Relaxed structures: SrPt3P

One point defect at a time was put into SrPt3P: P vacancy; Sr-on-Pt antisite (12-fold site). The perfect cell has 30 atoms. Its lattice was held, and the atoms relaxed.

SrPt3P (Pm), relaxed in r2SCAN:
{"group": "Pm", "cell": {"a": 4.145, "b": 4.145, "c": 5.353, "beta": 90.0}, "sites": [["P", "1a", 0.5006, 0, 0.724], ["Pt", "1a", 0.0003, 0, 0.5069], ["Pt", "1a", 0.4996, 0, 0.1436], ["Pt", "1b", 0.4997, 0.5, 0.5068], ["Sr", "1b", 0.9998, 0.5, 0.0025]]}

SrPt3P (Pm), relaxed in PBEsol:
{"group": "Pm", "cell": {"a": 4.081, "b": 4.081, "c": 5.382, "beta": 90.0}, "sites": [["P", "1b", 0.5005, 0.5, 0.2712], ["Pt", "1a", 0.4998, 0, 0.4956], ["Pt", "1b", 0.0003, 0.5, 0.4953], ["Pt", "1b", 0.4997, 0.5, 0.8541], ["Sr", "1a", 0.9998, 0, 0]]}

SrPt3P (Pm), relaxed in r2SCAN+rVV10:
{"group": "Pm", "cell": {"a": 4.11, "b": 4.11, "c": 5.366, "beta": 90.0}, "sites": [["P", "1a", 0.4994, 0, 0.2734], ["Pt", "1a", 0.5004, 0, 0.8555], ["Pt", "1a", 0.9996, 0, 0.494], ["Pt", "1b", 0.5003, 0.5, 0.4942], ["Sr", "1b", 0.0003, 0.5, 0.999]]}

A neutral P vacancy in SrPt3P (Pm), 30-atom cell, relaxed in r2SCAN:
29
Lattice="4.1451 -4.1451 5.3532 4.1451 4.1451 5.3532 -8.2902 -4.1451 5.3532" pbc="T T T"
Pt -4.12 -2.073 2.725
Pt 0.008 -2.073 2.719
Pt 2.069 0.002 2.713
P 2.133 2.073 3.814
P -2.031 -2.073 3.902
P 2.063 -2.073 3.925
Sr -0.008 -4.153 5.402
Sr -0.008 0.008 5.402
Pt 2.101 2.073 6.081
Pt -2.079 -2.073 6.177
Pt 2.068 -2.073 6.151
Pt -4.176 -6.218 8.056
Pt 2.065 -4.154 8.079
Pt -2.059 -4.104 8.077
Pt -4.061 -2.073 8.085
Pt -0.077 -2.073 8.113
Pt 4.137 -2.073 8.08
Pt -2.059 -0.041 8.077
Pt 2.065 0.009 8.079
Pt 6.214 -0.002 8.066
P -2.102 -6.218 9.158
P 2.014 -2.073 9.207
Sr -4.109 -4.136 10.673
Sr -0.028 -4.133 10.712
Sr -4.109 -0.009 10.673
Sr -0.028 -0.012 10.712
Pt -2.067 -6.218 11.429
Pt -2.086 -2.073 11.459
Pt 2.052 -2.073 11.453

A neutral P vacancy in SrPt3P (Pm), 30-atom cell, relaxed in PBEsol:
29
Lattice="4.0811 -4.0811 5.3819 4.0811 4.0811 5.3819 -8.1622 -4.0811 5.3818" pbc="T T T"
Pt -4.058 -2.041 2.726
Pt 0.004 -2.041 2.721
Pt 2.035 0.001 2.718
P -2.01 -2.041 3.946
P 2.092 2.041 3.865
P 2.033 -2.041 3.958
Sr -0.008 -4.089 5.417
Sr -0.008 0.008 5.417
Pt 2.066 2.041 6.131
Pt -2.048 -2.041 6.219
Pt 2.035 -2.041 6.188
Pt -4.108 -6.122 8.093
Pt 2.038 -4.087 8.109
Pt -2.029 -4.04 8.114
Pt -4.008 -2.041 8.117
Pt -0.067 -2.041 8.143
Pt 4.072 -2.041 8.108
Pt -2.029 -0.041 8.114
Pt 2.038 0.006 8.109
Pt 6.116 -0.001 8.1
P -2.063 -6.122 9.238
P 1.989 -2.041 9.287
Sr -4.045 -4.072 10.718
Sr -4.045 -0.009 10.718
Sr -0.027 -4.066 10.753
Sr -0.027 -0.015 10.753
Pt -2.031 -6.122 11.511
Pt -2.051 -2.041 11.536
Pt 2.024 -2.041 11.537

A neutral P vacancy in SrPt3P (Pm), 30-atom cell, relaxed in r2SCAN+rVV10:
29
Lattice="4.11 -4.11 5.3664 4.11 4.11 5.3664 -8.22 -4.11 5.3664" pbc="T T T"
Pt -4.086 -2.055 2.728
Pt 0.008 -2.055 2.717
Pt 2.05 0 2.714
P 2.112 2.055 3.836
P -2.016 -2.055 3.923
P 2.045 -2.055 3.942
Sr -0.008 -4.118 5.406
Sr -0.008 0.008 5.406
Pt 2.082 2.055 6.101
Pt -2.06 -2.055 6.194
Pt 2.05 -2.055 6.167
Pt -4.14 -6.165 8.073
Pt -2.042 -4.066 8.101
Pt 2.05 -4.117 8.094
Pt -4.027 -2.055 8.105
Pt -0.075 -2.055 8.135
Pt 4.101 -2.055 8.094
Pt -2.042 -0.044 8.101
Pt 2.05 0.007 8.094
Pt 6.16 0 8.08
P -2.083 -6.165 9.197
P 1.999 -2.055 9.247
Sr -4.075 -4.101 10.692
Sr -0.027 -4.099 10.731
Sr -4.075 -0.009 10.692
Sr -0.027 -0.011 10.731
Pt -2.05 -6.165 11.465
Pt -2.066 -2.055 11.476
Pt 2.036 -2.055 11.492
